Relaxed structures: F-43m BAs(111)B on R-3m NaYS2(0001)

8 cells of BAs(111)B on 6 of NaYS2(0001), with [10-1] along [1-100]; the film is strained by +1.4% and +1.4% in the plane and −0.2% along its normal. The learned potential PET-MAD placed the film on the substrate, for up to three pairs of terminations. DFT then relaxed up to 6 Å on each side of the interface, with the rest of the substrate held and the rest of the film rigid, and the same atoms of each slab alone.

The interface (64 As, 64 B, 18 Na, 36 S and 18 Y atoms), relaxed in r2SCAN+rVV10:
200
Lattice="-5.9381 -3.4283 0 5.9381 -10.285 0 0 0 56" pbc="T T F"
Na 1.95 -10.302 7.548
Na -0.03 -6.873 7.548
Na -2.009 -3.445 7.548
S 1.964 -8.008 8.897
S -0.016 -4.58 8.897
S -1.995 -1.152 8.897
S 0.008 -11.421 8.958
S -1.971 -7.993 8.958
S -3.95 -4.564 8.958
Y 3.977 -9.134 10.409
Y 1.997 -5.706 10.409
Y 0.018 -2.277 10.409
Y -0.023 -9.155 10.476
Y -2.002 -5.727 10.476
Y -3.981 -2.298 10.476
S 2 -10.271 11.951
S 3.936 -6.869 11.953
S 0.021 -6.843 11.951
S -1.959 -3.414 11.951
S 1.956 -3.441 11.953
S -0.023 -0.012 11.953
Na 0 -11.428 13.728
Na -1.979 -8 13.728
Na 1.979 -8 13.728
Na -3.959 -4.571 13.728
Na 0 -4.571 13.728
Na -1.979 -1.143 13.728
S 0 -9.142 15.491
S 3.959 -9.142 15.491
S -1.979 -5.714 15.491
S 1.979 -5.714 15.491
S -3.959 -2.286 15.491
S 0 -2.286 15.491
Y 1.979 -10.285 17.006
Y 0 -6.857 17.006
Y 3.959 -6.857 17.006
Y -1.979 -3.428 17.006
Y 1.979 -3.428 17.006
Y 0 0 17.006
S 0 -11.428 18.521
S -1.979 -8 18.521
S 1.979 -8 18.521
S -3.959 -4.571 18.521
S 0 -4.571 18.521
S -1.979 -1.143 18.521
Na 0 -9.142 20.284
Na 3.959 -9.142 20.284
Na -1.979 -5.714 20.284
Na 1.979 -5.714 20.284
Na -3.959 -2.286 20.284
Na 0 -2.286 20.284
S -3.946 -6.859 21.994
S 0.004 -6.889 22.04
S -2.001 -3.417 22.009
S 2.014 -10.247 22.105
S 5.882 -10.246 22.068
S 3.959 -6.906 22.094
Y 0.046 -11.387 23.541
Y -3.995 -4.612 23.546
Y 0.004 -4.554 23.523
Y -2.009 -7.993 23.585
Y 1.933 -7.943 23.602
Y -1.953 -1.214 23.566
S -3.977 -2.312 24.944
S -1.988 -5.678 25.019
S 1.979 -5.689 24.996
S -0.014 -2.298 25.021
S -0.004 -9.143 25.056
S 3.97 -9.189 25.534
Na 0.049 -6.73 26.456
Na -2.058 -3.343 26.52
Na 1.353 -10.764 26.726
B 4.054 -9.216 27.396
B 1.114 -4.177 28.241
As -0.876 -7.662 28.836
As -3.819 -2.499 28.801
As -0.976 -11.156 28.917
As -3.887 -5.914 28.941
As -0.968 -0.581 28.895
As 2.249 -9.266 28.968
As 2.055 -5.835 28.998
As -0.823 -4.174 29.031
B 1.137 -11.078 29.549
B -1.871 -9.311 29.587
B 1.062 -7.589 29.617
B -1.833 -5.994 29.621
B -4.894 -4.128 29.565
B -1.881 -2.382 29.596
B 4.081 -9.311 29.912
B 1.104 -4.158 29.96
As 1.095 -11.02 31.675
As -1.873 -9.331 31.702
As 1.111 -7.601 31.716
As -1.877 -5.885 31.716
As -4.857 -4.167 31.687
As -1.859 -2.436 31.703
As 4.072 -9.311 31.875
As 1.1 -4.165 31.907
B 0.127 -12.736 32.431
B 3.068 -11.034 32.431
B 0.111 -9.317 32.396
B -2.832 -7.608 32.435
B 3.074 -7.589 32.45
B 0.1 -5.909 32.434
B -2.865 -4.163 32.387
B 0.099 -2.428 32.444
As 0.111 -12.742 34.5
As 3.08 -11.027 34.5
As 0.111 -9.313 34.5
As -2.858 -7.599 34.5
As 3.08 -7.599 34.5
As 0.111 -5.885 34.5
As -2.858 -4.171 34.5
As 0.111 -2.457 34.5
B -0.879 -11.027 35.181
B 2.09 -9.313 35.181
B -0.879 -7.599 35.181
B -3.848 -5.885 35.181
B 2.09 -5.885 35.181
B -0.879 -4.17 35.181
B -3.848 -2.456 35.181
B -0.879 -0.742 35.181
As -0.879 -11.027 37.255
As 2.09 -9.313 37.255
As -0.879 -7.599 37.255
As -3.848 -5.885 37.255
As 2.09 -5.885 37.255
As -0.879 -4.171 37.255
As -3.848 -2.456 37.255
As -0.879 -0.742 37.255
B 1.1 -11.027 37.935
B -1.868 -9.313 37.935
B 4.069 -9.313 37.935
B 1.101 -7.599 37.935
B -1.868 -5.885 37.935
B -4.838 -4.17 37.935
B 1.1 -4.17 37.935
B -1.868 -2.456 37.935
As 1.101 -11.027 40.009
As -1.868 -9.313 40.009
As 4.07 -9.313 40.009
As 1.101 -7.599 40.009
As -1.868 -5.885 40.009
As -4.837 -4.171 40.009
As 1.101 -4.171 40.009
As -1.868 -2.457 40.009
B 0.111 -12.741 40.69
B 3.08 -11.027 40.69
B 0.111 -9.313 40.69
B -2.858 -7.599 40.69
B 3.08 -7.599 40.69
B 0.111 -5.885 40.69
B -2.858 -4.17 40.69
B 0.111 -2.456 40.69
As 0.111 -12.742 42.764
As 3.08 -11.027 42.764
As 0.111 -9.313 42.764
As -2.858 -7.599 42.764
As 3.08 -7.599 42.764
As 0.111 -5.885 42.764
As -2.858 -4.171 42.764
As 0.111 -2.457 42.764
B -0.879 -11.027 43.444
B 2.09 -9.313 43.444
B -0.879 -7.599 43.444
B -3.848 -5.885 43.444
B 2.09 -5.885 43.444
B -0.879 -4.17 43.444
B -3.848 -2.456 43.444
B -0.879 -0.742 43.444
As -0.875 -11.023 45.513
As 2.097 -9.314 45.505
As -0.878 -7.595 45.505
As -3.841 -5.885 45.505
As 2.097 -5.877 45.505
As -0.874 -4.166 45.513
As -3.841 -2.449 45.505
As -0.878 -0.738 45.505
B 1.106 -7.596 46.142
B -4.832 -4.167 46.142
B 1.111 -11.025 46.199
B -1.867 -9.304 46.2
B 4.072 -9.315 46.199
B -1.866 -5.886 46.199
B 1.111 -4.168 46.199
B -1.867 -2.447 46.2
As 1.106 -7.593 48.286
As -4.832 -4.165 48.286
As 1.214 -11.023 48.354
As 4.014 -9.412 48.352
As -1.922 -9.205 48.355
As -1.924 -5.984 48.352
As 1.214 -4.167 48.354
As -1.922 -2.348 48.355
B 0.07 -12.666 48.48
B 0.071 -9.38 48.481
B 3.169 -7.595 48.482
B 0.07 -5.809 48.48
B -2.769 -4.166 48.482
B 0.071 -2.524 48.481

The strained slab of F-43m BAs(111)B alone (64 As and 64 B atoms), relaxed in r2SCAN+rVV10:
128
Lattice="-5.9381 -3.4283 0 5.9381 -10.285 0 0 0 33.6" pbc="T T F"
B 4.057 -9.286 6.678
B 1.088 -4.145 6.679
As -0.858 -7.631 7.155
As -3.827 -2.488 7.158
As -0.912 -11.049 7.398
As 2.13 -9.293 7.398
As -3.88 -5.907 7.4
As 2.053 -5.816 7.4
As -0.838 -4.152 7.399
As -0.916 -0.672 7.398
B 1.157 -11.12 8.019
B -1.879 -9.242 8.035
B 1.049 -7.553 8.036
B -1.811 -5.979 8.019
B -4.848 -4.101 8.035
B -1.919 -2.41 8.035
B 4.064 -9.298 8.392
B 1.096 -4.157 8.393
As 1.098 -11.018 10.134
As -1.877 -9.302 10.143
As 1.1 -7.583 10.144
As -1.871 -5.875 10.134
As -4.846 -4.159 10.143
As -1.869 -2.441 10.143
As 4.064 -9.299 10.338
As 1.095 -4.156 10.339
B 0.108 -9.304 10.836
B -2.861 -4.161 10.836
B 0.132 -12.73 10.876
B 3.064 -11.037 10.876
B -2.837 -7.588 10.876
B 3.063 -7.564 10.884
B 0.095 -5.895 10.876
B 0.094 -2.422 10.883
As 0.108 -12.731 12.942
As 3.077 -11.017 12.942
As 0.108 -9.303 12.942
As -2.861 -7.588 12.942
As 3.077 -7.588 12.942
As 0.108 -5.874 12.942
As -2.861 -4.16 12.942
As 0.108 -2.446 12.942
B -0.882 -11.016 13.623
B 2.087 -9.302 13.623
B -0.882 -7.588 13.623
B -3.851 -5.874 13.623
B 2.087 -5.874 13.623
B -0.882 -4.16 13.623
B -3.851 -2.445 13.623
B -0.882 -0.731 13.623
As -0.882 -11.017 15.696
As 2.087 -9.303 15.696
As -0.882 -7.588 15.696
As -3.851 -5.874 15.696
As 2.087 -5.874 15.696
As -0.882 -4.16 15.696
As -3.851 -2.446 15.696
As -0.882 -0.732 15.696
B 1.097 -11.016 16.377
B -1.872 -9.302 16.377
B 4.066 -9.302 16.377
B 1.097 -7.588 16.377
B -1.872 -5.874 16.377
B -4.841 -4.16 16.377
B 1.097 -4.16 16.377
B -1.872 -2.446 16.377
As 1.098 -11.017 18.451
As -1.871 -9.303 18.451
As 4.067 -9.303 18.451
As 1.098 -7.588 18.451
As -1.871 -5.874 18.451
As -4.84 -4.16 18.451
As 1.098 -4.16 18.451
As -1.871 -2.446 18.451
B 0.108 -12.73 19.132
B 3.077 -11.016 19.132
B 0.108 -9.302 19.132
B -2.861 -7.588 19.132
B 3.077 -7.588 19.132
B 0.108 -5.874 19.132
B -2.861 -4.16 19.132
B 0.108 -2.446 19.132
As 0.108 -12.731 21.206
As 3.077 -11.017 21.206
As 0.108 -9.303 21.206
As -2.861 -7.588 21.206
As 3.077 -7.588 21.206
As 0.108 -5.874 21.206
As -2.861 -4.16 21.206
As 0.108 -2.446 21.206
B -0.882 -11.016 21.886
B 2.087 -9.302 21.886
B -0.882 -7.588 21.886
B -3.851 -5.874 21.886
B 2.087 -5.874 21.886
B -0.882 -4.16 21.886
B -3.851 -2.445 21.886
B -0.882 -0.731 21.886
As 2.094 -9.303 23.946
As -0.881 -7.584 23.946
As -3.844 -5.875 23.946
As 2.094 -5.866 23.947
As -3.844 -2.438 23.947
As -0.881 -0.728 23.946
As -0.878 -11.012 23.954
As -0.878 -4.155 23.954
B 1.108 -11.014 24.641
B -1.87 -9.293 24.642
B 4.069 -9.304 24.641
B 1.103 -7.585 24.584
B -1.869 -5.875 24.641
B -4.835 -4.157 24.584
B 1.108 -4.157 24.641
B -1.87 -2.437 24.642
As 1.103 -7.583 26.727
As -4.835 -4.154 26.727
As 1.211 -11.013 26.796
As 4.011 -9.402 26.794
As -1.925 -9.194 26.797
As -1.927 -5.973 26.794
As 1.211 -4.156 26.796
As -1.925 -2.337 26.797
B 0.066 -12.655 26.922
B 0.068 -9.37 26.923
B 3.166 -7.584 26.924
B 0.066 -5.799 26.922
B -2.772 -4.155 26.924
B 0.068 -2.513 26.923

The interface (64 As, 64 B, 18 Na, 36 S and 18 Y atoms), relaxed in r2SCAN+rVV10:
200
Lattice="-5.9381 -3.4283 0 5.9381 -10.285 0 0 0 57.6" pbc="T T F"
Na 1.95 -10.302 7.133
Na -0.03 -6.873 7.133
Na -2.009 -3.445 7.133
S 0.008 -11.421 8.543
S -1.971 -7.993 8.543
S 1.964 -8.008 8.482
S -3.95 -4.564 8.543
S -0.016 -4.58 8.482
S -1.995 -1.152 8.482
Y 3.977 -9.134 9.995
Y 1.997 -5.706 9.995
Y 0.018 -2.277 9.995
Y -0.023 -9.155 10.061
Y -2.002 -5.727 10.061
Y -3.981 -2.298 10.061
S 2 -10.271 11.536
S 3.936 -6.869 11.538
S 0.021 -6.843 11.536
S -1.959 -3.414 11.536
S 1.956 -3.441 11.538
S -0.023 -0.012 11.538
Na 0 -11.428 13.313
Na -1.979 -8 13.313
Na 1.979 -8 13.313
Na -3.959 -4.571 13.313
Na 0 -4.571 13.313
Na -1.979 -1.143 13.313
S 0 -9.142 15.076
S 3.959 -9.142 15.076
S -1.979 -5.714 15.076
S 1.979 -5.714 15.076
S -3.959 -2.286 15.076
S 0 -2.286 15.076
Y 1.979 -10.285 16.591
Y 0 -6.857 16.591
Y 3.959 -6.857 16.591
Y -1.979 -3.428 16.591
Y 1.979 -3.428 16.591
Y 0 0 16.591
S 0 -11.428 18.106
S -1.979 -8 18.106
S 1.979 -8 18.106
S -3.959 -4.571 18.106
S 0 -4.571 18.106
S -1.979 -1.143 18.106
Na 0 -9.142 19.869
Na 3.959 -9.142 19.869
Na -1.979 -5.714 19.869
Na 1.979 -5.714 19.869
Na -3.959 -2.286 19.869
Na 0 -2.286 19.869
S -1.966 -10.274 21.605
S 1.965 -10.295 21.597
S -3.945 -6.857 21.606
S -0.019 -6.867 21.601
S -5.919 -3.424 21.599
S -1.99 -3.445 21.595
Y 1.991 -7.987 23.111
Y 0.014 -4.572 23.121
Y -1.961 -1.144 23.098
Y -0.02 -11.442 23.151
Y -2.002 -8.007 23.175
Y -3.968 -4.593 23.161
S 3.951 -9.158 24.581
S 0.008 -9.128 24.616
S -1.963 -5.703 24.642
S 1.966 -5.726 24.612
S -3.938 -2.301 24.619
S -0.01 -2.294 24.585
Na 1.966 -10.32 26.009
Na 0.032 -6.832 26.199
Na -1.935 -3.372 26.188
As -1.145 -11.604 28.64
As -4.115 -6.45 28.634
As -1.207 -8.115 28.691
As -1.185 -4.805 28.713
As -1.197 -1.262 28.668
As 1.885 -9.825 28.755
B 3.804 -9.813 29.66
B -2.203 -6.423 29.658
B 0.34 -10.788 29.895
B -1.19 -9.841 29.901
B 0.385 -8.973 29.924
B 0.363 -3.922 29.887
B -1.218 -3.051 29.907
B 0.318 -2.123 29.892
As 3.798 -9.859 31.719
As -2.164 -6.441 31.718
As 0.788 -11.534 31.785
As -2.087 -9.861 31.785
As 0.793 -8.204 31.8
As 0.79 -4.677 31.782
As -2.096 -3.019 31.789
As 0.778 -1.352 31.779
B -0.18 -13.297 32.423
B 2.806 -11.572 32.414
B 2.808 -8.158 32.422
B -3.137 -8.146 32.422
B -0.187 -6.44 32.417
B -3.145 -4.738 32.421
B -0.169 -9.871 32.592
B -0.173 -3.017 32.588
As -0.172 -13.298 34.545
As 2.797 -11.584 34.545
As -0.172 -9.87 34.545
As -3.14 -8.156 34.545
As 2.797 -8.156 34.545
As -0.171 -6.441 34.545
As -3.141 -4.727 34.545
As -0.171 -3.013 34.545
B -1.161 -11.584 35.226
B 1.808 -9.869 35.226
B -1.161 -8.155 35.226
B -4.13 -6.441 35.226
B 1.808 -6.441 35.226
B -1.161 -4.727 35.226
B -4.13 -3.013 35.226
B -1.161 -1.299 35.226
As -1.161 -11.584 37.3
As 1.808 -9.87 37.3
As -1.161 -8.156 37.3
As -4.13 -6.441 37.3
As 1.808 -6.441 37.3
As -1.161 -4.727 37.3
As -4.13 -3.013 37.3
As -1.161 -1.299 37.3
B 0.818 -11.584 37.98
B -2.151 -9.869 37.98
B 3.787 -9.869 37.98
B 0.818 -8.155 37.98
B -2.151 -6.441 37.98
B -5.12 -4.727 37.98
B 0.818 -4.727 37.98
B -2.151 -3.013 37.98
As 0.818 -11.584 40.054
As -2.151 -9.87 40.054
As 3.787 -9.87 40.054
As 0.818 -8.156 40.054
As -2.151 -6.441 40.054
As -5.12 -4.727 40.054
As 0.818 -4.727 40.054
As -2.151 -3.013 40.054
B -0.172 -13.298 40.735
B 2.797 -11.584 40.735
B -0.172 -9.869 40.735
B -3.141 -8.155 40.735
B 2.797 -8.155 40.735
B -0.172 -6.441 40.735
B -3.141 -4.727 40.735
B -0.172 -3.013 40.735
As -0.172 -13.298 42.809
As 2.797 -11.584 42.809
As -0.172 -9.87 42.809
As -3.14 -8.156 42.809
As 2.797 -8.156 42.809
As -0.171 -6.441 42.809
As -3.141 -4.727 42.809
As -0.171 -3.013 42.809
B -1.161 -11.584 43.489
B 1.808 -9.869 43.489
B -1.161 -8.155 43.489
B -4.13 -6.441 43.489
B 1.808 -6.441 43.489
B -1.161 -4.727 43.489
B -4.13 -3.013 43.489
B -1.161 -1.299 43.489
As 1.828 -9.894 45.547
As -1.188 -8.151 45.548
As -4.11 -6.466 45.547
As 1.828 -6.411 45.548
As -4.11 -2.983 45.548
As -1.188 -1.294 45.548
As -1.156 -11.579 45.607
As -1.155 -4.723 45.607
B 0.823 -8.154 45.961
B -5.115 -4.726 45.961
B 0.81 -11.581 46.308
B -2.138 -9.879 46.31
B 3.798 -9.853 46.309
B -2.14 -6.425 46.309
B 0.81 -4.724 46.308
B -2.138 -3.022 46.31
As 0.821 -8.148 47.922
As -5.117 -4.72 47.922
As 0.813 -11.576 48.521
As -2.14 -9.876 48.522
As 3.798 -9.851 48.522
As -2.14 -6.423 48.522
As 0.813 -4.719 48.521
As -2.14 -3.02 48.522
B 2.804 -11.579 48.717
B -3.134 -8.151 48.717
B -0.044 -13.502 49.012
B -0.044 -9.654 49.013
B 2.555 -8.151 49.014
B -0.044 -6.645 49.012
B -3.383 -4.722 49.014
B -0.044 -2.797 49.013
As 0.828 -8.151 50.551
As -5.11 -4.722 50.551

The strained slab of F-43m BAs(111)B alone (64 As and 64 B atoms), relaxed in r2SCAN+rVV10:
128
Lattice="-5.9381 -3.4283 0 5.9381 -10.285 0 0 0 35.84" pbc="T T F"
As -1.178 -11.602 6.913
As 1.829 -9.864 6.912
As -1.176 -8.137 6.912
As -4.11 -6.436 6.913
As -1.18 -4.745 6.913
As -1.176 -1.28 6.912
B 3.768 -9.841 7.905
B -2.17 -6.413 7.905
B 0.343 -10.766 8.181
B -1.195 -9.872 8.195
B 0.343 -8.988 8.193
B 0.342 -3.909 8.181
B -1.196 -3.017 8.195
B 0.341 -2.131 8.194
As 3.785 -9.869 9.973
As -2.155 -6.441 9.973
As 0.787 -11.538 10.061
As -2.091 -9.873 10.068
As 0.786 -8.212 10.069
As -5.152 -4.784 10.069
As 0.788 -4.681 10.062
As -2.092 -3.015 10.069
B -0.187 -13.303 10.692
B 2.804 -11.573 10.692
B 2.802 -8.17 10.695
B -3.133 -8.147 10.692
B -0.188 -6.445 10.692
B -3.135 -4.741 10.695
B -0.171 -9.876 10.869
B -0.172 -3.02 10.869
As -0.173 -13.303 12.82
As 2.796 -11.589 12.82
As -0.173 -9.874 12.82
As -3.142 -8.16 12.82
As 2.796 -8.16 12.82
As -0.173 -6.446 12.82
As -3.142 -4.732 12.82
As -0.173 -3.018 12.82
B -1.163 -11.588 13.501
B 1.806 -9.874 13.501
B -1.163 -8.16 13.501
B -4.132 -6.446 13.501
B 1.806 -6.446 13.501
B -1.163 -4.732 13.501
B -4.132 -3.018 13.501
B -1.163 -1.303 13.501
As -1.162 -11.589 15.575
As 1.807 -9.874 15.575
As -1.162 -8.16 15.575
As -4.131 -6.446 15.575
As 1.807 -6.446 15.575
As -1.162 -4.732 15.575
As -4.131 -3.018 15.575
As -1.162 -1.304 15.575
B 0.817 -11.588 16.255
B -2.152 -9.874 16.255
B 3.786 -9.874 16.255
B 0.817 -8.16 16.255
B -2.152 -6.446 16.255
B -5.121 -4.732 16.255
B 0.817 -4.732 16.255
B -2.152 -3.018 16.255
As 0.817 -11.589 18.329
As -2.152 -9.874 18.329
As 3.786 -9.874 18.329
As 0.817 -8.16 18.329
As -2.152 -6.446 18.329
As -5.121 -4.732 18.329
As 0.817 -4.732 18.329
As -2.152 -3.018 18.329
B -0.173 -13.303 19.01
B 2.796 -11.588 19.01
B -0.173 -9.874 19.01
B -3.142 -8.16 19.01
B 2.796 -8.16 19.01
B -0.173 -6.446 19.01
B -3.142 -4.732 19.01
B -0.173 -3.018 19.01
As -0.173 -13.303 21.084
As 2.796 -11.589 21.084
As -0.173 -9.874 21.084
As -3.142 -8.16 21.084
As 2.796 -8.16 21.084
As -0.173 -6.446 21.084
As -3.142 -4.732 21.084
As -0.173 -3.018 21.084
B -1.163 -11.588 21.764
B 1.806 -9.874 21.764
B -1.163 -8.16 21.764
B -4.132 -6.446 21.764
B 1.806 -6.446 21.764
B -1.163 -4.732 21.764
B -4.132 -3.018 21.764
B -1.163 -1.303 21.764
As 1.827 -9.899 23.822
As -1.189 -8.155 23.823
As -4.111 -6.471 23.822
As 1.827 -6.416 23.823
As -4.111 -2.987 23.823
As -1.189 -1.299 23.823
As -1.157 -11.584 23.882
As -1.157 -4.728 23.882
B 0.822 -8.159 24.236
B -5.116 -4.73 24.236
B 0.809 -11.586 24.583
B -2.139 -9.883 24.585
B 3.797 -9.858 24.584
B -2.141 -6.429 24.584
B 0.809 -4.729 24.583
B -2.139 -3.027 24.585
As 0.82 -8.153 26.197
As -5.118 -4.725 26.197
As 0.812 -11.58 26.796
As -2.141 -9.881 26.797
As 3.797 -9.856 26.797
As -2.141 -6.428 26.797
As 0.812 -4.724 26.796
As -2.141 -3.024 26.797
B 2.803 -11.584 26.992
B -3.135 -8.155 26.992
B -0.045 -13.506 27.287
B -0.045 -9.659 27.288
B 2.554 -8.155 27.29
B -0.045 -6.65 27.287
B -3.384 -4.727 27.29
B -0.045 -2.802 27.288
As 0.827 -8.155 28.826
As -5.111 -4.727 28.826
